Relaxed structures from a DFT study of the etch step *RuF + *F → RuF2(g) (the Ru is an adatom, and takes F from the terrace) on Ru(0001) with 4.0 F per nm² on its terrace

They can include metastable forms and reference structures, such as a clean host or a free molecule. Learned potentials proposed many of the starting structures, and made any amorphous part.

A slab (5 F and 65 Ru atoms), relaxed in r2SCAN+rVV10 with the first 32 atoms held:
70
Lattice="10.788 0 0 -5.394 9.3427 0 0 0 22.5" pbc="T T F"
Ru 0 1.557 6
Ru 2.697 1.557 6
Ru 5.394 1.557 6
Ru 8.091 1.557 6
Ru -1.348 3.893 6
Ru 1.349 3.893 6
Ru 4.046 3.893 6
Ru 6.743 3.893 6
Ru -2.697 6.229 6
Ru 0 6.229 6
Ru 2.697 6.229 6
Ru 5.394 6.229 6
Ru -4.045 8.564 6
Ru -1.348 8.564 6
Ru 1.349 8.564 6
Ru 4.046 8.564 6
Ru 1.349 0.779 8.126
Ru 4.045 0.779 8.126
Ru 6.743 0.779 8.126
Ru 9.44 0.779 8.126
Ru 0 3.114 8.126
Ru 2.697 3.114 8.126
Ru 5.394 3.114 8.126
Ru 8.091 3.114 8.126
Ru -1.348 5.45 8.126
Ru 1.349 5.45 8.126
Ru 4.046 5.45 8.126
Ru 6.743 5.45 8.126
Ru -2.697 7.786 8.126
Ru 0 7.786 8.126
Ru 2.697 7.786 8.126
Ru 5.394 7.786 8.126
Ru -0.002 1.547 10.24
Ru 8.089 1.535 10.248
Ru 2.693 1.553 10.243
Ru 5.394 1.563 10.239
Ru -1.337 3.912 10.249
Ru -2.698 6.232 10.239
Ru 1.357 3.903 10.262
Ru 4.04 3.908 10.273
Ru 6.718 3.906 10.264
Ru 0.007 6.228 10.254
Ru 2.694 6.231 10.269
Ru 5.382 6.23 10.261
Ru -4.053 8.565 10.264
Ru -1.355 8.565 10.257
Ru 1.354 8.561 10.254
Ru 4.044 8.56 10.261
Ru 8.103 3.104 12.237
Ru 1.377 0.803 12.317
Ru 4.049 0.757 12.271
Ru 6.716 0.781 12.329
Ru 9.44 0.786 12.325
Ru -0.026 3.124 12.286
Ru 2.673 3.061 12.319
Ru 5.401 3.097 12.326
Ru -1.372 5.487 12.327
Ru 6.761 5.474 12.331
Ru -2.701 7.798 12.284
Ru -0.014 7.789 12.296
Ru 5.402 7.798 12.305
Ru 1.24 5.406 12.358
Ru 4.157 5.394 12.366
Ru 2.692 7.927 12.362
F -1.207 2.242 13.921
F 2.026 1.913 14.014
F 6.114 1.984 13.994
F -2.694 5.295 13.993
Ru 2.692 6.256 14.03
F 2.683 6.284 15.877

A slab (5 F and 65 Ru atoms), relaxed in r2SCAN+rVV10 with the first 32 atoms held:
70
Lattice="10.788 0 0 -5.394 9.3427 0 0 0 22.5" pbc="T T F"
Ru 0 1.557 6
Ru 2.697 1.557 6
Ru 5.394 1.557 6
Ru 8.091 1.557 6
Ru -1.348 3.893 6
Ru 1.349 3.893 6
Ru 4.046 3.893 6
Ru 6.743 3.893 6
Ru -2.697 6.229 6
Ru 0 6.229 6
Ru 2.697 6.229 6
Ru 5.394 6.229 6
Ru -4.045 8.564 6
Ru -1.348 8.564 6
Ru 1.349 8.564 6
Ru 4.046 8.564 6
Ru 1.349 0.779 8.126
Ru 4.045 0.779 8.126
Ru 6.743 0.779 8.126
Ru 9.44 0.779 8.126
Ru 0 3.114 8.126
Ru 2.697 3.114 8.126
Ru 5.394 3.114 8.126
Ru 8.091 3.114 8.126
Ru -1.348 5.45 8.126
Ru 1.349 5.45 8.126
Ru 4.046 5.45 8.126
Ru 6.743 5.45 8.126
Ru -2.697 7.786 8.126
Ru 0 7.786 8.126
Ru 2.697 7.786 8.126
Ru 5.394 7.786 8.126
Ru 8.076 1.549 10.249
Ru 0.005 1.567 10.241
Ru 5.393 1.553 10.24
Ru -1.337 3.902 10.245
Ru 4.041 3.902 10.241
Ru -2.706 6.225 10.24
Ru -4.043 8.572 10.245
Ru 1.343 8.567 10.249
Ru 2.687 1.552 10.251
Ru 1.346 3.9 10.284
Ru 6.726 3.904 10.288
Ru 0.013 6.223 10.258
Ru 2.69 6.225 10.262
Ru 5.382 6.226 10.271
Ru -1.354 8.567 10.27
Ru 4.043 8.552 10.261
Ru 1.325 0.738 12.305
Ru 6.729 0.733 12.295
Ru 4.066 0.81 12.3
Ru 9.394 0.793 12.284
Ru -0.036 3.12 12.32
Ru 2.707 3.088 12.299
Ru 5.344 3.1 12.308
Ru 8.104 3.086 12.268
Ru -1.367 5.467 12.325
Ru 6.756 5.452 12.33
Ru -2.688 7.782 12.272
Ru 0.006 7.795 12.3
Ru 5.428 7.828 12.317
Ru 1.224 5.389 12.372
Ru 4.127 5.407 12.361
Ru 2.678 7.901 12.355
F -1.277 2.324 13.926
F 4.093 2.275 13.946
F -2.701 5.546 13.996
Ru 2.693 6.24 14.041
F -4.639 8.961 14.009
F 2.716 6.256 15.888

A slab (5 F and 65 Ru atoms), relaxed in r2SCAN+rVV10 with the first 32 atoms held:
70
Lattice="10.788 0 0 -5.394 9.3427 0 0 0 22.5" pbc="T T F"
Ru 0 1.557 6
Ru 2.697 1.557 6
Ru 5.394 1.557 6
Ru 8.091 1.557 6
Ru -1.348 3.893 6
Ru 1.349 3.893 6
Ru 4.046 3.893 6
Ru 6.743 3.893 6
Ru -2.697 6.229 6
Ru 0 6.229 6
Ru 2.697 6.229 6
Ru 5.394 6.229 6
Ru -4.045 8.564 6
Ru -1.348 8.564 6
Ru 1.349 8.564 6
Ru 4.046 8.564 6
Ru 1.349 0.779 8.126
Ru 4.045 0.779 8.126
Ru 6.743 0.779 8.126
Ru 9.44 0.779 8.126
Ru 0 3.114 8.126
Ru 2.697 3.114 8.126
Ru 5.394 3.114 8.126
Ru 8.091 3.114 8.126
Ru -1.348 5.45 8.126
Ru 1.349 5.45 8.126
Ru 4.046 5.45 8.126
Ru 6.743 5.45 8.126
Ru -2.697 7.786 8.126
Ru 0 7.786 8.126
Ru 2.697 7.786 8.126
Ru 5.394 7.786 8.126
Ru -0.005 1.564 10.24
Ru 6.726 3.907 10.243
Ru -2.707 6.227 10.244
Ru -4.039 8.56 10.246
Ru -1.356 8.571 10.229
Ru 4.037 8.56 10.237
Ru 8.09 1.544 10.267
Ru 2.701 1.562 10.278
Ru 5.385 1.561 10.251
Ru -1.337 3.894 10.266
Ru 1.346 3.89 10.255
Ru 4.036 3.905 10.265
Ru 0.008 6.227 10.267
Ru 2.701 6.229 10.261
Ru 5.382 6.22 10.278
Ru 1.349 8.556 10.266
Ru 9.475 0.738 12.305
Ru 1.3 0.798 12.29
Ru 4.04 0.755 12.3
Ru 6.762 0.789 12.308
Ru 0.032 3.134 12.3
Ru 2.687 3.115 12.311
Ru 5.403 3.109 12.315
Ru 8.078 3.092 12.266
Ru -1.364 5.422 12.323
Ru 6.767 5.446 12.324
Ru -2.662 7.806 12.278
Ru -0.036 7.81 12.305
Ru 5.402 7.808 12.291
Ru 1.241 5.377 12.359
Ru 4.152 5.38 12.374
Ru 2.694 7.871 12.357
F 0.009 0.075 13.942
F 6.636 2.287 13.927
F -1.41 8.59 13.939
F -2.707 5.285 13.992
Ru 2.687 6.227 14.044
F 2.657 6.239 15.892

A slab (3 F and 64 Ru atoms), relaxed in r2SCAN+rVV10 with the first 32 atoms held:
67
Lattice="10.788 0 0 -5.394 9.3427 0 0 0 22.5" pbc="T T F"
Ru 0 1.557 6
Ru 2.697 1.557 6
Ru 5.394 1.557 6
Ru 8.091 1.557 6
Ru -1.348 3.893 6
Ru 1.349 3.893 6
Ru 4.046 3.893 6
Ru 6.743 3.893 6
Ru -2.697 6.229 6
Ru 0 6.229 6
Ru 2.697 6.229 6
Ru 5.394 6.229 6
Ru -4.045 8.564 6
Ru -1.348 8.564 6
Ru 1.349 8.564 6
Ru 4.046 8.564 6
Ru 1.349 0.779 8.126
Ru 4.045 0.779 8.126
Ru 6.743 0.779 8.126
Ru 9.44 0.779 8.126
Ru 0 3.114 8.126
Ru 2.697 3.114 8.126
Ru 5.394 3.114 8.126
Ru 8.091 3.114 8.126
Ru -1.348 5.45 8.126
Ru 1.349 5.45 8.126
Ru 4.046 5.45 8.126
Ru 6.743 5.45 8.126
Ru -2.697 7.786 8.126
Ru 0 7.786 8.126
Ru 2.697 7.786 8.126
Ru 5.394 7.786 8.126
Ru 5.382 1.56 10.249
Ru 6.731 3.903 10.239
Ru -2.704 6.232 10.245
Ru -1.345 8.563 10.222
Ru 8.097 1.548 10.254
Ru -0.002 1.558 10.258
Ru 2.701 1.567 10.257
Ru -1.339 3.893 10.266
Ru 1.347 3.891 10.261
Ru 4.041 3.898 10.268
Ru 0.009 6.225 10.276
Ru 2.699 6.227 10.263
Ru 5.385 6.224 10.262
Ru -4.053 8.556 10.254
Ru 1.351 8.554 10.278
Ru 4.046 8.563 10.258
Ru 9.474 0.748 12.299
Ru 1.316 0.799 12.292
Ru 4.029 0.755 12.301
Ru 6.756 0.802 12.295
Ru 0.032 3.099 12.302
Ru 2.684 3.122 12.307
Ru 5.406 3.097 12.304
Ru 8.082 3.084 12.275
Ru -1.386 5.429 12.311
Ru 1.366 5.44 12.306
Ru 4.031 5.456 12.309
Ru 6.778 5.464 12.314
Ru -2.68 7.817 12.287
Ru -0.012 7.791 12.315
Ru 2.714 7.772 12.304
Ru 5.376 7.79 12.301
F 6.678 2.308 13.933
F -1.33 8.556 13.935
F -2.705 5.212 13.997

A slab (3 F and 64 Ru atoms), relaxed in r2SCAN+rVV10 with the first 32 atoms held:
67
Lattice="10.788 0 0 -5.394 9.3427 0 0 0 22.5" pbc="T T F"
Ru 0 1.557 6
Ru 2.697 1.557 6
Ru 5.394 1.557 6
Ru 8.091 1.557 6
Ru -1.348 3.893 6
Ru 1.349 3.893 6
Ru 4.046 3.893 6
Ru 6.743 3.893 6
Ru -2.697 6.229 6
Ru 0 6.229 6
Ru 2.697 6.229 6
Ru 5.394 6.229 6
Ru -4.045 8.564 6
Ru -1.348 8.564 6
Ru 1.349 8.564 6
Ru 4.046 8.564 6
Ru 1.349 0.779 8.126
Ru 4.045 0.779 8.126
Ru 6.743 0.779 8.126
Ru 9.44 0.779 8.126
Ru 0 3.114 8.126
Ru 2.697 3.114 8.126
Ru 5.394 3.114 8.126
Ru 8.091 3.114 8.126
Ru -1.348 5.45 8.126
Ru 1.349 5.45 8.126
Ru 4.046 5.45 8.126
Ru 6.743 5.45 8.126
Ru -2.697 7.786 8.126
Ru 0 7.786 8.126
Ru 2.697 7.786 8.126
Ru 5.394 7.786 8.126
Ru 5.395 1.566 10.245
Ru -1.358 3.893 10.245
Ru 1.356 3.893 10.247
Ru 5.396 6.224 10.246
Ru -1.357 8.557 10.247
Ru 4.04 8.575 10.246
Ru -0.003 1.552 10.272
Ru 2.689 1.562 10.273
Ru 8.091 1.559 10.269
Ru 4.042 3.891 10.269
Ru 6.74 3.895 10.254
Ru -2.702 6.233 10.27
Ru -0.001 6.232 10.258
Ru 2.692 6.229 10.257
Ru -4.042 8.569 10.272
Ru 1.347 8.564 10.259
Ru 1.345 0.782 12.302
Ru 4.05 0.777 12.307
Ru 6.724 0.784 12.307
Ru 9.441 0.804 12.299
Ru -0.004 3.125 12.309
Ru 2.711 3.099 12.3
Ru 5.397 3.137 12.299
Ru 8.067 3.111 12.299
Ru -1.348 5.438 12.306
Ru 1.315 5.42 12.298
Ru 6.755 5.436 12.299
Ru 4.053 5.464 12.307
Ru -2.722 7.78 12.3
Ru -0.016 7.829 12.299
Ru 2.737 7.778 12.298
Ru 5.383 7.781 12.308
F 0.034 4.686 13.938
F 4.018 7.016 13.937
F 0.009 9.308 13.938

A slab (3 F and 64 Ru atoms), relaxed in r2SCAN+rVV10 with the first 32 atoms held:
67
Lattice="10.788 0 0 -5.394 9.3427 0 0 0 22.5" pbc="T T F"
Ru 0 1.557 6
Ru 2.697 1.557 6
Ru 5.394 1.557 6
Ru 8.091 1.557 6
Ru -1.348 3.893 6
Ru 1.349 3.893 6
Ru 4.046 3.893 6
Ru 6.743 3.893 6
Ru -2.697 6.229 6
Ru 0 6.229 6
Ru 2.697 6.229 6
Ru 5.394 6.229 6
Ru -4.045 8.564 6
Ru -1.348 8.564 6
Ru 1.349 8.564 6
Ru 4.046 8.564 6
Ru 1.349 0.779 8.126
Ru 4.045 0.779 8.126
Ru 6.743 0.779 8.126
Ru 9.44 0.779 8.126
Ru 0 3.114 8.126
Ru 2.697 3.114 8.126
Ru 5.394 3.114 8.126
Ru 8.091 3.114 8.126
Ru -1.348 5.45 8.126
Ru 1.349 5.45 8.126
Ru 4.046 5.45 8.126
Ru 6.743 5.45 8.126
Ru -2.697 7.786 8.126
Ru 0 7.786 8.126
Ru 2.697 7.786 8.126
Ru 5.394 7.786 8.126
Ru -0.002 1.562 10.247
Ru 5.39 1.562 10.246
Ru 1.343 3.892 10.247
Ru 4.046 3.891 10.247
Ru 2.694 6.238 10.244
Ru -4.044 8.564 10.247
Ru -1.355 8.565 10.246
Ru 1.354 8.561 10.244
Ru 4.036 8.562 10.244
Ru 2.694 1.559 10.31
Ru 8.087 1.562 10.287
Ru -1.353 3.895 10.259
Ru 6.742 3.896 10.258
Ru -2.7 6.226 10.258
Ru -0.007 6.229 10.288
Ru 5.394 6.228 10.287
Ru 1.304 0.758 12.305
Ru 4.08 0.758 12.302
Ru 6.711 0.775 12.306
Ru 9.462 0.776 12.303
Ru -0.034 3.134 12.291
Ru 5.424 3.134 12.292
Ru 8.087 3.137 12.309
Ru 2.692 3.163 12.305
Ru -1.371 5.44 12.309
Ru 1.362 5.431 12.303
Ru 4.024 5.432 12.305
Ru 6.757 5.441 12.307
Ru -2.699 7.75 12.291
Ru -0.013 7.814 12.306
Ru 2.695 7.786 12.288
Ru 5.399 7.813 12.305
F 0.016 0.006 13.954
F 5.388 0.004 13.955
F 2.701 4.653 13.955

A molecule (2 F and 1 Ru atoms, net moment 4 μB), relaxed in r2SCAN+rVV10:
3
pbc="F F F"
Ru 0 0 0
F -1.545 -1.04 0.168
F 1.545 1.04 -0.168

A slab (5 F and 65 Ru atoms), relaxed in r2SCAN+rVV10 with the first 32 atoms held:
70
Lattice="10.788 0 0 -5.394 9.3427 0 0 0 22.5" pbc="T T F"
Ru 0 1.557 6
Ru 2.697 1.557 6
Ru 5.394 1.557 6
Ru 8.091 1.557 6
Ru -1.348 3.893 6
Ru 1.349 3.893 6
Ru 4.046 3.893 6
Ru 6.743 3.893 6
Ru -2.697 6.229 6
Ru 0 6.229 6
Ru 2.697 6.229 6
Ru 5.394 6.229 6
Ru -4.045 8.564 6
Ru -1.348 8.564 6
Ru 1.349 8.564 6
Ru 4.046 8.564 6
Ru 1.349 0.779 8.126
Ru 4.045 0.779 8.126
Ru 6.743 0.779 8.126
Ru 9.44 0.779 8.126
Ru 0 3.114 8.126
Ru 2.697 3.114 8.126
Ru 5.394 3.114 8.126
Ru 8.091 3.114 8.126
Ru -1.348 5.45 8.126
Ru 1.349 5.45 8.126
Ru 4.046 5.45 8.126
Ru 6.743 5.45 8.126
Ru -2.697 7.786 8.126
Ru 0 7.786 8.126
Ru 2.697 7.786 8.126
Ru 5.394 7.786 8.126
Ru -0.007 1.554 10.246
Ru 5.395 1.553 10.247
Ru -1.342 3.891 10.247
Ru 6.731 3.893 10.246
Ru -2.7 6.229 10.234
Ru -4.034 8.563 10.249
Ru -1.364 8.566 10.248
Ru 2.694 1.56 10.312
Ru 8.088 1.556 10.304
Ru 1.348 3.901 10.265
Ru 4.041 3.899 10.264
Ru -0.007 6.233 10.267
Ru 2.694 6.216 10.256
Ru 5.395 6.233 10.269
Ru 1.356 8.558 10.256
Ru 4.034 8.558 10.254
Ru 1.31 0.762 12.302
Ru 4.076 0.762 12.301
Ru 6.707 0.751 12.303
Ru 9.467 0.751 12.3
Ru -0.001 3.119 12.288
Ru 5.39 3.12 12.288
Ru 8.087 3.156 12.296
Ru -1.337 5.421 12.313
Ru 6.725 5.421 12.312
Ru -2.698 7.774 12.281
Ru -0.033 7.829 12.29
Ru 5.422 7.83 12.289
Ru 2.692 3.135 12.361
Ru 1.185 5.38 12.361
Ru 4.204 5.379 12.363
Ru 2.695 7.81 12.362
F -2.695 4.718 13.946
F 0.049 9.293 13.955
F 5.354 9.292 13.955
Ru 2.696 5.704 14.124
F 2.691 3.717 14.481
F 2.7 7.653 14.474

A slab (5 F and 65 Ru atoms), relaxed in r2SCAN+rVV10 with the first 32 atoms held:
70
Lattice="10.788 0 0 -5.394 9.3427 0 0 0 22.5" pbc="T T F"
Ru 0 1.557 6
Ru 2.697 1.557 6
Ru 5.394 1.557 6
Ru 8.091 1.557 6
Ru -1.348 3.893 6
Ru 1.349 3.893 6
Ru 4.046 3.893 6
Ru 6.743 3.893 6
Ru -2.697 6.229 6
Ru 0 6.229 6
Ru 2.697 6.229 6
Ru 5.394 6.229 6
Ru -4.045 8.564 6
Ru -1.348 8.564 6
Ru 1.349 8.564 6
Ru 4.046 8.564 6
Ru 1.349 0.779 8.126
Ru 4.045 0.779 8.126
Ru 6.743 0.779 8.126
Ru 9.44 0.779 8.126
Ru 0 3.114 8.126
Ru 2.697 3.114 8.126
Ru 5.394 3.114 8.126
Ru 8.091 3.114 8.126
Ru -1.348 5.45 8.126
Ru 1.349 5.45 8.126
Ru 4.046 5.45 8.126
Ru 6.743 5.45 8.126
Ru -2.697 7.786 8.126
Ru 0 7.786 8.126
Ru 2.697 7.786 8.126
Ru 5.394 7.786 8.126
Ru 2.697 1.553 10.248
Ru 5.385 1.556 10.244
Ru 6.739 3.902 10.241
Ru -2.708 6.238 10.246
Ru -0.01 6.237 10.249
Ru -4.045 8.555 10.245
Ru -1.346 8.568 10.241
Ru 4.042 8.568 10.247
Ru -0.002 1.573 10.253
Ru 8.088 1.554 10.276
Ru -1.334 3.893 10.273
Ru 1.352 3.893 10.256
Ru 4.034 3.901 10.275
Ru 2.694 6.228 10.267
Ru 5.39 6.228 10.309
Ru 1.351 8.562 10.264
Ru 1.339 0.736 12.291
Ru 4.009 0.784 12.292
Ru 6.717 0.786 12.312
Ru 9.477 0.757 12.295
Ru 5.405 3.058 12.305
Ru 8.095 3.122 12.278
Ru 6.795 5.449 12.302
Ru -1.399 5.485 12.299
Ru -2.655 7.816 12.282
Ru 0.013 7.767 12.3
Ru 2.666 7.793 12.297
Ru 5.39 7.822 12.298
Ru 2.821 3.012 12.356
Ru -0.02 3.101 12.365
Ru 4.027 5.458 12.362
Ru 1.325 5.61 12.35
F -0.003 0.058 13.944
F 6.554 2.259 13.95
F -2.683 4.879 13.959
Ru 1.84 4.167 14.135
F 0.153 3.184 14.476
F 3.552 5.174 14.476

A slab (5 F and 65 Ru atoms), relaxed in r2SCAN+rVV10 with the first 32 atoms held:
70
Lattice="10.788 0 0 -5.394 9.3427 0 0 0 22.5" pbc="T T F"
Ru 0 1.557 6
Ru 2.697 1.557 6
Ru 5.394 1.557 6
Ru 8.091 1.557 6
Ru -1.348 3.893 6
Ru 1.349 3.893 6
Ru 4.046 3.893 6
Ru 6.743 3.893 6
Ru -2.697 6.229 6
Ru 0 6.229 6
Ru 2.697 6.229 6
Ru 5.394 6.229 6
Ru -4.045 8.564 6
Ru -1.348 8.564 6
Ru 1.349 8.564 6
Ru 4.046 8.564 6
Ru 1.349 0.779 8.126
Ru 4.045 0.779 8.126
Ru 6.743 0.779 8.126
Ru 9.44 0.779 8.126
Ru 0 3.114 8.126
Ru 2.697 3.114 8.126
Ru 5.394 3.114 8.126
Ru 8.091 3.114 8.126
Ru -1.348 5.45 8.126
Ru 1.349 5.45 8.126
Ru 4.046 5.45 8.126
Ru 6.743 5.45 8.126
Ru -2.697 7.786 8.126
Ru 0 7.786 8.126
Ru 2.697 7.786 8.126
Ru 5.394 7.786 8.126
Ru 2.7 1.558 10.247
Ru -0.014 6.237 10.248
Ru -4.048 8.545 10.242
Ru -1.348 8.568 10.227
Ru 4.042 8.57 10.245
Ru -0.009 1.578 10.262
Ru 5.387 1.567 10.265
Ru 8.086 1.56 10.283
Ru -1.336 3.893 10.255
Ru 1.349 3.895 10.253
Ru 4.038 3.898 10.263
Ru 6.738 3.893 10.251
Ru -2.711 6.237 10.253
Ru 2.696 6.224 10.261
Ru 5.389 6.23 10.313
Ru 1.346 8.571 10.256
Ru 1.317 0.756 12.255
Ru 4.021 0.774 12.324
Ru 6.737 0.777 12.298
Ru 9.443 0.763 12.303
Ru 5.382 3.087 12.299
Ru 8.083 3.144 12.303
Ru 6.769 5.424 12.299
Ru -1.393 5.466 12.292
Ru 1.328 5.608 12.347
Ru -2.649 7.842 12.298
Ru 0.04 7.766 12.284
Ru 2.662 7.8 12.292
Ru 5.368 7.839 12.301
Ru 2.824 3.032 12.357
Ru -0.037 3.109 12.369
Ru 4.031 5.451 12.364
F -2.643 4.67 13.943
F 5.371 9.339 13.938
F -2.202 9.03 14.005
Ru 1.819 4.16 14.135
F 0.126 3.188 14.478
F 3.535 5.161 14.483
